Relaxed point defects in HfNb5C4 (C2/m)

Each is one defect in a periodic cell, named by the atoms that it adds and removes. Nearby atoms may have rearranged, and its site needn't be the most stable one. Unless it was free, the lattice is the bulk crystal's, which may come from another functional.

One interstitial Na atom (C32Hf8NaNb40), relaxed in r2SCAN with the lattice free:
81
Lattice="13.7941 0 -0.0342 -12.2094 -6.3372 -6.1578 -12.2094 6.3372 -6.1578" pbc="T T T"
C -22.247 -0.008 -11.801
Nb -20.07 -0.071 -11.514
C -10.985 -1.585 -10.754
C -10.994 1.582 -10.757
C -17.885 0.026 -10.714
Nb -8.85 -1.586 -10.359
Nb -8.868 1.582 -10.376
Nb -15.651 -0.011 -10.339
Na -6.029 1.582 -9.563
Nb -11.456 0.006 -9.269
Nb -18.285 -1.561 -9.233
Nb -17.573 1.582 -9.079
Nb -7.095 -3.201 -8.225
Nb -14.038 -1.598 -8.173
Nb -14.095 1.582 -8.173
Nb -7.243 -0.106 -8.102
Nb -7.243 3.27 -8.102
C -4.97 -3.167 -7.795
C -11.887 -1.583 -7.779
C -4.992 0.025 -7.832
C -11.895 1.582 -7.787
C -4.992 3.139 -7.832
Nb -2.801 -3.168 -7.15
Nb -9.709 -4.755 -7.145
Nb -9.727 -1.566 -7.139
Nb -2.771 -0.016 -7.083
Nb -9.73 1.582 -7.107
Nb -2.771 3.18 -7.083
Nb -9.727 4.73 -7.139
C -7.508 -4.755 -6.738
C -0.624 -3.174 -6.741
C -7.524 -1.606 -6.716
C -0.626 -0.004 -6.73
C -7.534 1.582 -6.726
C -0.626 3.168 -6.73
C -7.524 4.77 -6.716
Hf -5.315 -4.755 -6.163
Hf -12.225 -3.167 -6.182
Hf -5.298 -1.59 -6.172
Hf -12.239 0.001 -6.173
Hf -5.325 1.582 -6.213
Hf -12.239 3.163 -6.173
Hf -5.298 4.754 -6.172
C -3.1 -4.755 -5.66
C -10.038 -3.165 -5.643
C -3.117 -1.585 -5.635
C -10.041 0.004 -5.625
C -3.119 1.582 -5.609
C -10.041 3.16 -5.625
C -3.117 4.749 -5.635
Nb -7.86 -3.102 -5.356
Nb -0.936 -4.755 -5.263
Nb -0.938 -1.596 -5.237
Nb -7.839 0.022 -5.189
Nb -0.942 1.582 -5.224
Nb -7.839 3.142 -5.189
Nb -0.938 4.76 -5.237
C -5.676 -3.199 -4.556
C 1.224 -1.588 -4.596
C -5.676 -0.008 -4.58
C 1.216 1.582 -4.591
C -5.676 3.172 -4.58
Nb -3.441 -3.162 -4.182
Nb 3.359 -1.587 -4.201
Nb -3.526 0.004 -4.164
Nb 3.349 1.582 -4.2
Nb -3.526 3.16 -4.164
Nb 0.754 -3.179 -3.111
Nb -6.076 -1.613 -3.075
Nb 0.769 -0.006 -3.108
Nb -6.077 1.582 -3.079
Nb 0.769 3.17 -3.108
Nb 5.114 0.028 -2.067
Nb -1.829 -1.575 -2.015
Nb -1.817 1.582 -2.014
C 0.323 -1.59 -1.621
C 7.239 -0.006 -1.638
C 0.326 1.582 -1.625
Nb 9.409 -0.005 -0.992
C 11.586 0.001 -0.583
Hf -0.015 -0.006 -0.024
